Relaxed structures: P-6m2 WC(10-11) on Pnma Ir2Si(001)

4 cells of WC(10-11) on 2 of Ir2Si(001), with [11-2-3] along [010]; the film is strained by −1.8% and −3.1% in the plane and +1.4% along its normal. The learned potential PET-MAD placed the film on the substrate, for up to three pairs of terminations. DFT then relaxed up to 6 Å on each side of the interface, with the rest of the substrate held and the rest of the film rigid, and the same atoms of each slab alone.

The strained slab of P-6m2 WC(10-11) alone (28 C and 28 W atoms), relaxed in r2SCAN+rVV10:
56
Lattice="3.9764 0 0 0 10.5294 0 0 0 25.6" pbc="T T F"
W 3.022 2.102 6.975
W 2.028 4.734 6.975
W 1.034 7.367 6.975
W 0.04 9.999 6.975
C 1.031 1.354 7.221
C 0.037 3.987 7.221
C 3.019 6.619 7.221
C 2.025 9.251 7.221
W 1.973 0.204 8.82
W 0.979 2.836 8.82
W 3.961 5.469 8.82
W 2.967 8.101 8.82
C 2.971 2.087 9.092
C 1.977 4.719 9.092
C 0.983 7.351 9.092
C 3.965 9.984 9.092
W 3.92 0.941 10.715
W 2.926 3.574 10.715
W 1.932 6.206 10.715
W 0.938 8.838 10.715
C 1.929 0.188 11.024
C 0.935 2.821 11.024
C 3.917 5.453 11.024
C 2.923 8.085 11.024
W 1.889 1.677 12.618
W 0.895 4.309 12.618
W 3.877 6.942 12.618
W 2.883 9.574 12.618
C 3.877 0.924 12.931
C 2.883 3.557 12.931
C 1.889 6.189 12.931
C 0.894 8.822 12.931
W 3.844 2.417 14.534
W 2.85 5.05 14.534
W 1.856 7.682 14.534
W 0.862 10.314 14.534
C 1.853 1.663 14.842
C 0.859 4.295 14.842
C 3.841 6.928 14.842
C 2.847 9.56 14.842
W 2.812 0.525 16.462
W 1.818 3.157 16.462
W 0.824 5.789 16.462
W 3.806 8.421 16.462
C 3.811 2.405 16.759
C 2.817 5.037 16.759
C 1.823 7.669 16.759
C 0.829 10.302 16.759
W 0.802 1.272 18.337
W 3.784 3.904 18.337
W 2.79 6.537 18.337
W 1.796 9.169 18.337
C 2.759 0.508 18.632
C 1.765 3.141 18.632
C 0.77 5.773 18.632
C 3.753 8.405 18.632
